Relaxed structures from a DFT study of a neutral P atom on Si's site in H-covered Si(001)-2×1, strained by −1.5% in its plane

They can include metastable forms and reference structures, such as a clean host or a free molecule. Learned potentials proposed many of the starting structures, and made any amorphous part.

A slab (H48PSi223), relaxed in r2SCAN+rVV10 with the first 64 atoms held:
272
Lattice="15.1441 0 0 0 15.1441 0 0 0 32.5" pbc="T T F"
H 1.122 1.893 6
H 2.664 1.893 6
H 4.908 1.893 6
H 6.45 1.893 6
H 8.694 1.893 6
H 10.236 1.893 6
H 12.48 1.893 6
H 14.022 1.893 6
H 1.122 5.679 6
H 2.664 5.679 6
H 4.908 5.679 6
H 6.45 5.679 6
H 8.694 5.679 6
H 10.236 5.679 6
H 12.48 5.679 6
H 14.022 5.679 6
H 1.122 9.465 6
H 2.664 9.465 6
H 4.908 9.465 6
H 6.45 9.465 6
H 8.694 9.465 6
H 10.236 9.465 6
H 12.48 9.465 6
H 14.022 9.465 6
H 1.122 13.251 6
H 2.664 13.251 6
H 4.908 13.251 6
H 6.45 13.251 6
H 8.694 13.251 6
H 10.236 13.251 6
H 12.48 13.251 6
H 14.022 13.251 6
Si 0 1.893 6.98
Si 3.786 1.893 6.98
Si 7.572 1.893 6.98
Si 11.358 1.893 6.98
Si 0 5.679 6.98
Si 3.786 5.679 6.98
Si 7.572 5.679 6.98
Si 11.358 5.679 6.98
Si 0 9.465 6.98
Si 3.786 9.465 6.98
Si 7.572 9.465 6.98
Si 11.358 9.465 6.98
Si 0 13.251 6.98
Si 3.786 13.251 6.98
Si 7.572 13.251 6.98
Si 11.358 13.251 6.98
Si 0 0 8.354
Si 3.786 0 8.354
Si 7.572 0 8.354
Si 11.358 0 8.354
Si 0 3.786 8.354
Si 3.786 3.786 8.354
Si 7.572 3.786 8.354
Si 11.358 3.786 8.354
Si 0 7.572 8.354
Si 3.786 7.572 8.354
Si 7.572 7.572 8.354
Si 11.358 7.572 8.354
Si 0 11.358 8.354
Si 3.786 11.358 8.354
Si 7.572 11.358 8.354
Si 11.358 11.358 8.354
Si 1.894 0.003 9.725
Si 5.679 0 9.728
Si 9.465 0 9.722
Si 13.25 0.001 9.729
Si 1.893 3.787 9.723
Si 5.679 3.786 9.727
Si 9.465 3.785 9.722
Si 13.251 3.785 9.729
Si 1.893 7.573 9.723
Si 5.679 7.573 9.727
Si 9.465 7.573 9.722
Si 13.251 7.572 9.729
Si 1.894 11.357 9.724
Si 5.679 11.359 9.728
Si 9.465 11.358 9.722
Si 13.25 11.355 9.73
Si 1.897 1.898 11.1
Si 5.679 1.894 11.104
Si 9.467 1.893 11.093
Si 13.25 1.895 11.108
Si 1.893 5.68 11.095
Si 5.678 5.68 11.102
Si 9.466 5.679 11.091
Si 13.251 5.679 11.105
Si 1.895 9.463 11.099
Si 5.677 9.466 11.104
Si 9.465 9.465 11.093
Si 13.247 9.461 11.109
Si 1.892 13.252 11.093
Si 5.678 13.252 11.104
Si 9.465 13.251 11.093
Si 13.251 13.25 11.103
Si 0.007 1.894 12.474
Si 3.787 1.899 12.481
Si 7.579 1.889 12.469
Si 11.349 1.894 12.478
Si 0.006 5.68 12.473
Si 3.781 5.68 12.473
Si 7.578 5.68 12.468
Si 11.35 5.678 12.473
Si 0.005 9.466 12.474
Si 3.784 9.462 12.481
Si 7.577 9.471 12.469
Si 11.345 9.46 12.48
Si 11.352 13.25 12.471
Si 0.006 13.252 12.472
Si 3.778 13.252 12.471
Si 7.578 13.252 12.47
Si 0.011 0 13.846
Si 3.773 0.001 13.846
Si 7.583 0 13.846
Si 0.011 3.788 13.846
Si 7.584 3.786 13.837
Si 0.009 7.572 13.846
Si 7.582 7.575 13.837
Si 0.009 11.359 13.846
Si 3.772 11.36 13.846
Si 7.582 11.361 13.845
Si 11.348 11.358 13.846
Si 11.349 15.142 13.846
Si 3.78 3.798 13.859
Si 11.347 3.792 13.853
Si 3.777 7.564 13.857
Si 11.343 7.561 13.857
Si 1.892 0 15.242
Si 13.252 -0.001 15.199
Si 1.893 3.786 15.244
Si 5.698 3.783 15.209
Si 9.452 3.775 15.245
Si 13.252 3.785 15.201
Si 1.891 7.576 15.244
Si 5.694 7.581 15.206
Si 9.447 7.58 15.249
Si 13.25 7.574 15.202
Si 1.89 11.361 15.242
Si 5.677 11.365 15.195
Si 9.464 11.362 15.239
Si 13.25 11.359 15.199
Si 5.679 15.142 15.195
Si 9.467 15.138 15.238
Si 1.89 1.893 16.626
Si 5.672 1.887 16.565
Si 9.473 1.884 16.625
Si 13.253 1.891 16.565
Si 1.897 5.681 16.621
Si 5.687 5.684 16.578
Si 9.458 5.674 16.628
Si 13.241 5.679 16.562
Si 1.888 9.469 16.626
Si 5.669 9.475 16.564
Si 9.47 9.473 16.626
Si 13.252 9.467 16.565
Si 1.89 13.252 16.626
Si 5.675 13.253 16.566
Si 9.466 13.25 16.628
Si 13.251 13.252 16.565
Si 3.813 1.893 17.97
Si 7.542 1.899 17.951
Si 11.395 1.891 17.971
Si 15.111 1.891 17.972
Si 3.82 5.684 17.987
P 7.542 5.679 17.969
Si 11.383 5.68 17.988
Si 15.109 5.679 17.973
Si 3.811 9.473 17.971
Si 7.538 9.459 17.952
Si 11.393 9.471 17.972
Si 15.11 9.467 17.973
Si 3.814 13.255 17.969
Si 7.538 13.251 17.965
Si 11.391 13.253 17.97
Si 15.11 13.251 17.971
Si 3.829 0.002 19.345
Si 7.524 0.007 19.346
Si 11.408 -0.001 19.347
Si 3.824 3.785 19.345
Si 7.532 3.796 19.334
Si 11.416 3.781 19.348
Si 15.096 3.785 19.344
Si 3.821 7.583 19.346
Si 7.523 7.562 19.336
Si 11.413 7.58 19.347
Si 15.094 7.572 19.344
Si 3.828 11.364 19.345
Si 7.522 11.351 19.347
Si 11.406 11.363 19.347
Si 15.094 11.36 19.346
Si 15.095 15.142 19.346
Si 1.89 0.002 20.626
Si 9.465 -0.001 20.621
Si 1.887 3.79 20.629
Si 9.475 3.804 20.619
Si 1.884 7.574 20.631
Si 9.47 7.554 20.617
Si 1.889 11.361 20.627
Si 9.463 11.36 20.621
Si 5.677 0.002 20.806
Si 13.253 0 20.814
Si 5.672 3.809 20.799
Si 13.257 3.787 20.817
Si 5.668 7.559 20.803
Si 13.255 7.572 20.817
Si 5.675 11.361 20.807
Si 13.251 11.361 20.814
Si 1.889 1.895 21.965
Si 9.45 1.897 21.952
Si 1.889 5.682 21.97
Si 9.464 5.68 21.978
Si 1.886 9.469 21.967
Si 9.446 9.461 21.95
Si 1.892 13.254 21.968
Si 9.462 13.252 21.966
Si 5.685 1.901 22.203
Si 13.252 1.893 22.221
Si 5.674 5.682 22.228
Si 13.252 5.68 22.226
Si 5.681 9.464 22.207
Si 13.25 9.467 22.22
Si 5.678 13.253 22.216
Si 13.253 13.253 22.225
Si 0.103 1.897 23.478
Si 3.686 1.902 23.46
Si 7.67 1.9 23.468
Si 11.247 1.899 23.458
Si 0.103 5.683 23.482
Si 3.677 5.681 23.478
Si 7.67 5.682 23.478
Si 11.257 5.678 23.481
Si 0.099 9.47 23.48
Si 3.683 9.461 23.464
Si 7.668 9.465 23.468
Si 11.244 9.457 23.455
Si 0.106 13.256 23.48
Si 3.685 13.252 23.47
Si 7.671 13.254 23.47
Si 11.254 13.25 23.472
Si 0.705 0.006 24.718
Si 3.105 0.006 24.708
Si 8.259 0.005 24.709
Si 10.657 0.005 24.704
Si 0.696 3.788 24.721
Si 3.095 3.785 24.718
Si 8.262 3.787 24.718
Si 10.66 3.783 24.716
Si 0.694 7.578 24.722
Si 3.093 7.577 24.718
Si 8.261 7.577 24.717
Si 10.659 7.574 24.715
Si 0.701 11.362 24.72
Si 3.1 11.357 24.71
Si 8.259 11.359 24.709
Si 10.657 11.351 24.703
H 0.154 0.01 26.106
H 3.67 0.012 26.089
H 7.699 0.013 26.093
H 11.22 0.021 26.087
H 0.14 3.788 26.106
H 3.661 3.781 26.099
H 7.698 3.786 26.099
H 11.222 3.773 26.098
H 0.137 7.577 26.107
H 3.658 7.579 26.1
H 7.697 7.578 26.099
H 11.221 7.583 26.098
H 3.666 11.35 26.092
H 11.221 11.33 26.084
H 0.148 11.361 26.107
H 7.7 11.352 26.093

A slab (H48PSi223), relaxed in r2SCAN+rVV10 with the first 64 atoms held:
272
Lattice="15.1441 0 0 0 15.1441 0 0 0 32.5" pbc="T T F"
H 1.122 1.893 6
H 2.664 1.893 6
H 4.908 1.893 6
H 6.45 1.893 6
H 8.694 1.893 6
H 10.236 1.893 6
H 12.48 1.893 6
H 14.022 1.893 6
H 1.122 5.679 6
H 2.664 5.679 6
H 4.908 5.679 6
H 6.45 5.679 6
H 8.694 5.679 6
H 10.236 5.679 6
H 12.48 5.679 6
H 14.022 5.679 6
H 1.122 9.465 6
H 2.664 9.465 6
H 4.908 9.465 6
H 6.45 9.465 6
H 8.694 9.465 6
H 10.236 9.465 6
H 12.48 9.465 6
H 14.022 9.465 6
H 1.122 13.251 6
H 2.664 13.251 6
H 4.908 13.251 6
H 6.45 13.251 6
H 8.694 13.251 6
H 10.236 13.251 6
H 12.48 13.251 6
H 14.022 13.251 6
Si 0 1.893 6.98
Si 3.786 1.893 6.98
Si 7.572 1.893 6.98
Si 11.358 1.893 6.98
Si 0 5.679 6.98
Si 3.786 5.679 6.98
Si 7.572 5.679 6.98
Si 11.358 5.679 6.98
Si 0 9.465 6.98
Si 3.786 9.465 6.98
Si 7.572 9.465 6.98
Si 11.358 9.465 6.98
Si 0 13.251 6.98
Si 3.786 13.251 6.98
Si 7.572 13.251 6.98
Si 11.358 13.251 6.98
Si 0 0 8.354
Si 3.786 0 8.354
Si 7.572 0 8.354
Si 11.358 0 8.354
Si 0 3.786 8.354
Si 3.786 3.786 8.354
Si 7.572 3.786 8.354
Si 11.358 3.786 8.354
Si 0 7.572 8.354
Si 3.786 7.572 8.354
Si 7.572 7.572 8.354
Si 11.358 7.572 8.354
Si 0 11.358 8.354
Si 3.786 11.358 8.354
Si 7.572 11.358 8.354
Si 11.358 11.358 8.354
Si 1.893 0 9.721
Si 5.68 0.001 9.727
Si 9.465 -0.001 9.721
Si 13.251 -0.001 9.727
Si 1.893 3.784 9.722
Si 5.685 3.789 9.734
Si 9.46 3.786 9.727
Si 13.252 3.783 9.727
Si 1.893 7.573 9.722
Si 5.679 7.573 9.723
Si 9.465 7.571 9.718
Si 13.251 7.571 9.728
Si 1.893 11.361 9.721
Si 5.684 11.359 9.732
Si 9.459 11.355 9.729
Si 13.251 11.36 9.727
Si 1.892 1.892 11.094
Si 5.678 1.894 11.106
Si 9.468 1.892 11.095
Si 13.253 1.891 11.105
Si 1.89 5.679 11.09
Si 5.672 5.694 11.112
Si 9.475 5.691 11.1
Si 13.256 5.677 11.101
Si 1.888 9.467 11.09
Si 5.668 9.455 11.109
Si 9.472 9.45 11.102
Si 13.254 9.465 11.101
Si 1.892 13.253 11.094
Si 5.677 13.252 11.106
Si 9.467 13.25 11.095
Si 13.252 13.252 11.105
Si 0.007 1.892 12.473
Si 3.778 1.891 12.473
Si 7.579 1.901 12.468
Si 11.354 1.889 12.473
Si 0.008 5.677 12.474
Si 3.772 5.672 12.473
Si 7.581 5.686 12.48
Si 11.361 5.67 12.472
Si 0.005 9.467 12.474
Si 3.771 9.473 12.472
Si 7.574 9.46 12.48
Si 11.359 9.471 12.474
Si 7.578 13.244 12.468
Si 0.007 13.252 12.473
Si 3.777 13.254 12.473
Si 11.353 13.252 12.473
Si 0.012 0 13.847
Si 3.774 0 13.849
Si 7.584 0 13.849
Si 11.349 -0.001 13.849
Si 0.012 3.784 13.846
Si 3.772 3.782 13.848
Si 11.352 3.78 13.848
Si 0.012 7.572 13.842
Si 3.783 7.573 13.829
P 7.582 7.573 13.841
Si 11.342 7.569 13.829
Si 0.011 11.36 13.846
Si 3.771 11.363 13.848
Si 11.35 11.361 13.848
Si 7.585 3.791 13.865
Si 7.582 11.354 13.865
Si 1.893 0 15.244
Si 5.679 0.001 15.198
Si 13.253 -0.001 15.2
Si 1.892 3.784 15.245
Si 5.674 3.778 15.201
Si 9.473 3.777 15.247
Si 13.255 3.783 15.201
Si 1.902 7.572 15.247
Si 5.69 7.576 15.192
Si 9.457 7.567 15.234
Si 13.245 7.572 15.203
Si 1.89 11.361 15.245
Si 5.672 11.367 15.202
Si 9.471 11.365 15.245
Si 13.253 11.359 15.201
Si 9.466 15.143 15.243
Si 1.894 1.892 16.629
Si 5.681 1.889 16.57
Si 9.467 1.886 16.633
Si 13.253 1.891 16.567
Si 1.895 5.678 16.625
Si 5.7 5.673 16.558
Si 9.451 5.67 16.623
Si 13.253 5.677 16.563
Si 1.893 9.466 16.625
Si 5.695 9.475 16.561
Si 9.446 9.469 16.619
Si 13.251 9.465 16.563
Si 1.893 13.253 16.629
Si 5.679 13.257 16.571
Si 9.464 13.255 16.633
Si 13.252 13.252 16.567
Si 3.819 1.894 17.971
Si 7.541 1.89 17.974
Si 11.393 1.892 17.971
Si 15.113 1.891 17.971
Si 3.825 5.691 17.958
Si 7.542 5.676 17.982
Si 11.389 5.688 17.961
Si 15.114 5.679 17.97
Si 3.821 9.457 17.961
Si 7.539 9.465 17.981
Si 11.385 9.454 17.957
Si 15.112 9.462 17.97
Si 15.112 13.25 17.971
Si 3.817 13.254 17.972
Si 7.539 13.251 17.974
Si 11.391 13.251 17.97
Si 3.835 0.002 19.347
Si 11.407 0 19.346
Si 15.098 -0.001 19.346
Si 3.843 3.793 19.336
Si 11.402 3.79 19.337
Si 15.099 3.786 19.343
Si 3.838 7.573 19.345
Si 11.403 7.572 19.344
Si 15.098 7.57 19.344
Si 3.84 11.355 19.337
Si 11.398 11.352 19.335
Si 15.097 11.356 19.342
Si 7.525 -0.001 19.35
Si 7.527 3.78 19.351
Si 7.525 7.57 19.352
Si 7.524 11.361 19.35
Si 1.894 0 20.624
Si 9.467 -0.001 20.627
Si 1.899 3.791 20.616
Si 9.469 3.786 20.627
Si 1.895 7.572 20.623
Si 9.467 7.571 20.628
Si 1.897 11.354 20.618
Si 9.466 11.357 20.626
Si 5.679 0 20.814
Si 13.252 -0.001 20.81
Si 5.68 3.787 20.814
Si 13.25 3.789 20.804
Si 5.679 7.572 20.816
Si 13.251 7.571 20.809
Si 5.677 11.357 20.814
Si 13.247 11.352 20.803
Si 1.898 1.897 21.958
Si 9.468 1.892 21.966
Si 1.896 5.679 21.963
Si 9.467 5.678 21.968
Si 1.896 9.465 21.963
Si 9.465 9.465 21.967
Si 1.897 13.248 21.959
Si 9.466 13.25 21.966
Si 5.68 1.893 22.222
Si 13.251 1.895 22.214
Si 5.681 5.678 22.223
Si 13.251 5.678 22.217
Si 5.68 9.465 22.223
Si 13.25 9.464 22.217
Si 13.249 13.246 22.213
Si 5.679 13.251 22.221
Si 0.105 1.897 23.462
Si 3.683 1.893 23.472
Si 7.678 1.894 23.473
Si 11.259 1.892 23.472
Si 0.104 5.68 23.468
Si 3.683 5.678 23.473
Si 7.677 5.679 23.475
Si 11.257 5.677 23.473
Si 0.104 9.466 23.468
Si 3.682 9.464 23.473
Si 7.676 9.465 23.475
Si 11.256 9.463 23.473
Si 0.103 13.248 23.463
Si 3.682 13.249 23.472
Si 11.257 13.248 23.471
Si 7.676 13.251 23.473
Si 0.689 0.001 24.703
Si 3.088 -0.001 24.711
Si 8.269 0 24.715
Si 0.692 3.787 24.712
Si 3.091 3.785 24.716
Si 8.269 3.786 24.718
Si 10.668 3.784 24.716
Si 0.692 7.572 24.712
Si 3.091 7.571 24.716
Si 8.268 7.572 24.718
Si 10.667 7.571 24.716
Si 0.692 11.358 24.712
Si 3.091 11.357 24.716
Si 8.267 11.359 24.717
Si 10.666 11.356 24.716
Si 10.668 15.142 24.714
H 0.125 0.003 26.086
H 7.709 0.001 26.099
H 0.129 3.786 26.094
H 3.651 3.784 26.099
H 7.708 3.786 26.101
H 11.229 3.784 26.099
H 0.129 7.573 26.094
H 3.65 7.571 26.1
H 7.707 7.572 26.101
H 11.228 7.57 26.099
H 0.129 11.359 26.094
H 3.651 11.356 26.099
H 7.707 11.359 26.101
H 11.228 11.355 26.099
H 3.645 15.142 26.097
H 11.228 15.14 26.098

A slab (H47PSi223), relaxed in r2SCAN+rVV10 with the first 64 atoms held:
271
Lattice="15.1441 0 0 0 15.1441 0 0 0 32.5" pbc="T T F"
H 1.122 1.893 6
H 2.664 1.893 6
H 4.908 1.893 6
H 6.45 1.893 6
H 8.694 1.893 6
H 10.236 1.893 6
H 12.48 1.893 6
H 14.022 1.893 6
H 1.122 5.679 6
H 2.664 5.679 6
H 4.908 5.679 6
H 6.45 5.679 6
H 8.694 5.679 6
H 10.236 5.679 6
H 12.48 5.679 6
H 14.022 5.679 6
H 1.122 9.465 6
H 2.664 9.465 6
H 4.908 9.465 6
H 6.45 9.465 6
H 8.694 9.465 6
H 10.236 9.465 6
H 12.48 9.465 6
H 14.022 9.465 6
H 1.122 13.251 6
H 2.664 13.251 6
H 4.908 13.251 6
H 6.45 13.251 6
H 8.694 13.251 6
H 10.236 13.251 6
H 12.48 13.251 6
H 14.022 13.251 6
Si 0 1.893 6.98
Si 3.786 1.893 6.98
Si 7.572 1.893 6.98
Si 11.358 1.893 6.98
Si 0 5.679 6.98
Si 3.786 5.679 6.98
Si 7.572 5.679 6.98
Si 11.358 5.679 6.98
Si 0 9.465 6.98
Si 3.786 9.465 6.98
Si 7.572 9.465 6.98
Si 11.358 9.465 6.98
Si 0 13.251 6.98
Si 3.786 13.251 6.98
Si 7.572 13.251 6.98
Si 11.358 13.251 6.98
Si 0 0 8.354
Si 3.786 0 8.354
Si 7.572 0 8.354
Si 11.358 0 8.354
Si 0 3.786 8.354
Si 3.786 3.786 8.354
Si 7.572 3.786 8.354
Si 11.358 3.786 8.354
Si 0 7.572 8.354
Si 3.786 7.572 8.354
Si 7.572 7.572 8.354
Si 11.358 7.572 8.354
Si 0 11.358 8.354
Si 3.786 11.358 8.354
Si 7.572 11.358 8.354
Si 11.358 11.358 8.354
Si 1.893 0 9.722
Si 5.679 0 9.729
Si 9.465 0 9.723
Si 13.251 0 9.729
Si 1.893 3.786 9.722
Si 5.679 3.786 9.729
Si 9.465 3.786 9.723
Si 13.251 3.786 9.73
Si 1.893 7.572 9.723
Si 5.679 7.572 9.729
Si 9.465 7.572 9.723
Si 13.251 7.572 9.729
Si 1.893 11.358 9.723
Si 5.679 11.358 9.729
Si 9.465 11.358 9.723
Si 13.251 11.358 9.73
Si 1.893 1.893 11.092
Si 5.679 1.893 11.106
Si 9.465 1.893 11.094
Si 13.252 1.892 11.106
Si 1.893 5.679 11.093
Si 5.679 5.679 11.105
Si 9.465 5.679 11.094
Si 13.252 5.679 11.105
Si 1.893 9.465 11.093
Si 5.679 9.465 11.106
Si 9.465 9.465 11.094
Si 13.251 9.465 11.105
Si 1.893 13.251 11.092
Si 5.679 13.252 11.106
Si 9.465 13.252 11.094
Si 13.252 13.252 11.106
Si 0.008 1.891 12.473
Si 3.778 1.893 12.473
Si 7.579 1.892 12.473
Si 11.351 1.892 12.473
Si 0.008 5.678 12.473
Si 3.779 5.679 12.473
Si 7.579 5.679 12.473
Si 11.352 5.679 12.473
Si 0.007 9.465 12.473
Si 3.778 9.466 12.473
Si 7.579 9.465 12.473
Si 11.351 9.466 12.473
Si 0.008 13.252 12.473
Si 3.778 13.252 12.473
Si 7.579 13.252 12.473
Si 11.351 13.252 12.473
Si 0.015 0 13.85
Si 3.772 0 13.848
Si 7.583 0 13.849
Si 11.347 0 13.849
Si 0.012 3.784 13.847
Si 3.773 3.786 13.847
Si 7.583 3.785 13.847
Si 11.347 3.785 13.847
Si 0.013 7.572 13.847
Si 3.774 7.572 13.847
Si 7.583 7.572 13.847
Si 11.348 7.572 13.847
Si 0.012 11.359 13.847
Si 3.773 11.359 13.847
Si 7.583 11.359 13.847
Si 11.347 11.359 13.847
Si 5.676 0 15.198
Si 9.465 0 15.246
Si 13.254 0 15.198
Si 1.892 3.784 15.246
Si 5.678 3.785 15.198
Si 9.465 3.784 15.243
Si 13.253 3.784 15.198
Si 1.893 7.572 15.246
Si 5.678 7.572 15.198
Si 9.465 7.572 15.243
Si 13.253 7.572 15.197
Si 1.892 11.36 15.246
Si 5.678 11.36 15.198
Si 9.465 11.36 15.243
Si 13.252 11.361 15.198
Si 1.895 0 15.253
Si 1.894 1.896 16.636
Si 5.676 1.892 16.564
Si 9.465 1.893 16.629
Si 13.254 1.891 16.564
Si 1.892 5.677 16.628
Si 5.677 5.678 16.562
Si 9.465 5.678 16.625
Si 13.255 5.677 16.56
Si 1.892 9.467 16.628
Si 5.677 9.466 16.562
Si 9.465 9.466 16.625
Si 13.255 9.467 16.56
Si 1.894 13.249 16.636
Si 5.676 13.252 16.564
Si 9.465 13.251 16.629
Si 13.254 13.253 16.565
Si 3.822 1.897 17.979
Si 7.535 1.891 17.968
Si 11.394 1.889 17.969
Si 15.11 1.895 17.977
Si 3.818 5.677 17.97
Si 7.537 5.677 17.965
Si 11.394 5.675 17.962
Si 15.111 5.678 17.972
Si 3.818 9.467 17.97
Si 7.537 9.467 17.965
Si 11.394 9.469 17.962
Si 15.111 9.466 17.972
Si 3.822 13.247 17.979
Si 15.11 13.25 17.977
Si 7.535 13.254 17.968
Si 11.394 13.255 17.969
Si 3.834 0 19.35
Si 7.522 0 19.347
Si 11.403 0 19.35
Si 15.093 0 19.35
Si 7.519 3.784 19.339
Si 11.412 3.783 19.339
Si 3.829 7.572 19.339
Si 7.521 7.572 19.335
Si 11.415 7.572 19.327
Si 15.097 7.572 19.345
Si 7.519 11.36 19.339
Si 11.412 11.361 19.339
Si 3.84 3.793 19.356
Si 15.094 3.789 19.352
Si 3.84 11.352 19.356
Si 15.094 11.355 19.352
Si 1.892 0 20.627
Si 9.461 0 20.63
Si 1.894 3.788 20.628
Si 9.464 3.771 20.604
Si 1.893 7.572 20.625
Si 9.473 7.572 20.593
Si 1.894 11.356 20.628
Si 9.464 11.373 20.605
Si 5.679 0 20.816
Si 13.248 0 20.817
Si 5.689 3.797 20.827
Si 13.246 3.791 20.82
Si 5.673 7.572 20.8
Si 13.249 7.572 20.807
Si 5.689 11.347 20.827
Si 13.246 11.353 20.82
Si 9.47 5.674 21.919
Si 9.47 9.47 21.919
Si 1.891 1.894 21.966
Si 9.46 1.896 21.967
Si 1.894 5.681 21.969
Si 1.894 9.463 21.969
Si 9.46 13.248 21.967
Si 1.891 13.251 21.966
Si 5.679 1.896 22.223
Si 13.246 1.895 22.226
Si 5.691 5.702 22.234
Si 13.241 5.69 22.227
Si 5.691 9.442 22.233
Si 13.241 9.454 22.227
Si 5.679 13.249 22.223
Si 13.246 13.249 22.226
Si 7.719 5.762 23.449
Si 7.719 9.383 23.449
Si 0.101 1.894 23.474
Si 3.681 1.894 23.473
Si 7.672 1.915 23.477
Si 11.248 1.897 23.477
Si 0.099 5.682 23.475
Si 3.685 5.685 23.478
Si 11.224 5.682 23.458
Si 0.099 9.462 23.475
Si 3.685 9.459 23.478
Si 11.224 9.463 23.458
Si 7.672 13.229 23.478
Si 11.248 13.247 23.477
Si 0.101 13.25 23.474
Si 3.681 13.25 23.473
Si 10.5 7.572 24.647
Si 0.692 0 24.716
Si 3.092 0 24.716
Si 8.258 0 24.714
Si 10.658 0 24.716
Si 0.693 3.788 24.715
Si 3.093 3.788 24.716
Si 8.252 3.839 24.706
Si 10.65 3.794 24.712
Si 0.689 7.572 24.721
Si 3.087 7.572 24.726
Si 8.252 11.305 24.706
Si 10.65 11.35 24.713
Si 0.693 11.356 24.716
Si 3.093 11.356 24.716
P 8.168 7.572 24.778
H 0.133 0 26.1
H 3.651 0 26.099
H 7.703 0 26.099
H 11.216 0 26.1
H 0.135 3.788 26.1
H 3.651 3.786 26.1
H 7.688 3.842 26.088
H 11.216 3.812 26.093
H 0.124 7.572 26.103
H 3.646 7.573 26.109
H 10.978 7.572 26.06
H 7.688 11.301 26.088
H 11.216 11.332 26.094
H 0.135 11.356 26.1
H 3.651 11.359 26.1
